Relaxed point defects in IrCo2Pd7 (P4/mmm)

Each is one defect in a periodic cell, named by the atoms that it adds and removes. Nearby atoms may have rearranged, and its site needn't be the most stable one. Unless it was free, the lattice is the bulk crystal's, which may come from another functional.

One interstitial H atom (Co10HIr5Pd35, net moment 37.9 μB), relaxed in r2SCAN with the lattice free:
51
Lattice="5.4645 -2.7323 0 2.7323 5.4645 0 0 0 19.0983" pbc="T T T"
Co 4.09 -1.377 1.709
Co 1.353 1.35 1.712
Co 4.096 1.351 1.712
Co 6.817 1.36 1.712
Co 4.095 4.093 1.712
Pd 2.724 -0.017 3.473
Pd 5.45 -0.011 3.473
Pd 2.724 2.721 3.454
Pd 5.463 2.722 3.473
Pd 8.188 2.728 3.473
Pd 4.09 -1.377 5.526
Pd 1.341 1.346 5.52
Pd 4.099 1.338 5.52
Pd 6.813 1.372 5.52
Pd 4.107 4.096 5.52
H 2.724 2.721 5.712
Pd 2.721 -0.023 7.553
Pd 5.444 -0.008 7.553
Pd 2.724 2.721 7.572
Pd 5.469 2.718 7.553
Pd 8.192 2.733 7.553
Pd 4.09 -1.377 9.547
Pd 1.356 1.353 9.546
Pd 4.092 1.354 9.546
Pd 6.821 1.357 9.546
Pd 4.092 4.089 9.546
Pd 2.725 -0.01 11.529
Pd 5.458 -0.012 11.529
Pd 2.724 2.721 11.525
Pd 5.455 2.722 11.529
Pd 8.188 2.72 11.529
Pd 4.09 -1.377 13.525
Pd 1.358 1.355 13.525
Pd 4.09 1.355 13.525
Pd 6.823 1.355 13.525
Pd 4.09 4.087 13.525
Pd 2.724 -0.011 15.557
Pd 5.456 -0.011 15.557
Pd 2.724 2.721 15.557
Pd 5.456 2.721 15.557
Pd 8.189 2.721 15.557
Co 4.09 -1.377 17.316
Co 1.359 1.356 17.318
Co 4.089 1.356 17.318
Co 6.824 1.354 17.318
Co 4.089 4.086 17.318
Ir 2.724 -0.011 19.061
Ir 5.457 -0.011 19.061
Ir 2.724 2.721 19.066
Ir 5.456 2.722 19.061
Ir 8.188 2.721 19.061
